Relaxed point defects in LuZr12C8O8 (R-3m)

Each is one defect in a periodic cell, named by the atoms that it adds and removes. Nearby atoms may have rearranged, and its site needn't be the most stable one. Unless it was free, the lattice is the bulk crystal's, which may come from another functional.

One interstitial He atom (C24HeLu3O24Zr36), relaxed in r2SCAN with the lattice free:
88
Lattice="0.0004 -3.7971 10.7305 -9.87 1.8972 -21.4619 0.0025 -15.1948 10.7283" pbc="T T T"
O -9.863 0.184 -19.992
C -9.86 -7.62 -14.685
C -9.863 -1.886 -14.745
Zr -9.861 -9.488 -13.352
Zr -9.861 -3.822 -13.419
Zr -8.188 -0.922 -13.42
O -9.861 -5.686 -12.408
O -6.577 0.01 -12.416
O -8.368 -2.749 -12.21
O -8.071 -6.716 -9.263
O -9.862 -9.482 -9.066
O -6.572 -3.785 -9.066
Zr -9.861 -11.347 -8.056
Zr -8.246 -8.547 -8.055
Zr -9.862 -5.68 -8.123
Zr -6.572 -5.647 -8.053
Zr -4.956 -2.851 -8.054
Zr -8.188 -2.85 -8.054
C -8.187 -10.45 -6.792
C -9.862 -7.549 -6.79
C -8.246 -4.75 -6.791
C -6.573 -1.852 -6.79
C -9.86 -13.282 -6.73
C -6.572 -7.583 -6.727
Zr -9.86 -15.182 -5.373
Zr -8.216 -12.333 -5.372
Zr -9.861 -9.483 -5.372
Zr -6.571 -9.483 -5.371
Zr -8.217 -6.633 -5.371
Zr -6.572 -3.785 -5.372
C -8.244 -14.215 -3.954
C -6.572 -11.382 -4.017
C -8.188 -8.516 -3.952
C -4.955 -8.516 -3.953
C -6.572 -5.718 -3.953
C -4.898 -2.818 -3.951
Zr -6.571 -13.316 -2.692
Zr -8.247 -10.417 -2.692
Zr -4.955 -4.722 -2.691
Zr -6.571 -7.588 -2.62
Zr -3.278 -1.887 -2.628
O -9.86 -15.353 -1.482
O -8.066 -12.244 -1.481
O -5.084 -12.229 -1.488
O -6.573 -9.648 -1.482
O -4.775 -6.548 -1.48
O -3.271 -3.97 -1.488
O -1.488 -0.849 -1.479
Lu -9.86 -17.08 -0.008
Lu -6.578 -11.37 -0.007
Lu -3.275 -5.696 -0.006
O -8.364 -16.216 1.466
O -6.581 -13.095 1.475
O -5.077 -10.517 1.467
O -3.279 -7.418 1.469
O -4.769 -4.836 1.475
O -1.786 -4.822 1.468
Zr -6.575 -15.179 2.615
Zr -3.281 -9.478 2.607
Zr -4.898 -12.344 2.678
Zr -1.606 -6.648 2.679
Zr -3.282 -3.75 2.679
C -4.955 -14.247 3.938
C -3.281 -11.348 3.94
C -4.897 -8.55 3.94
C -1.665 -8.55 3.939
C -1.608 -2.851 3.941
C -3.281 -5.684 4.004
Zr -4.925 -16.13 5.358
Zr -3.28 -13.281 5.359
Zr -4.926 -10.431 5.359
Zr -1.636 -10.432 5.358
Zr -3.281 -7.583 5.358
Zr -1.637 -4.733 5.359
C -3.281 -9.483 6.714
C -3.28 -15.214 6.777
C -1.607 -12.315 6.778
C -1.665 -6.616 6.779
Zr -4.896 -14.215 8.041
Zr -1.665 -14.216 8.041
Zr -3.281 -11.419 8.04
Zr -1.606 -8.518 8.042
O -3.28 -13.281 9.053
O -1.782 -10.35 9.25
He -4.925 -18.029 10.723
O -1.485 -14.317 12.197
O -3.276 -17.076 12.403
Zr -1.665 -16.144 13.407
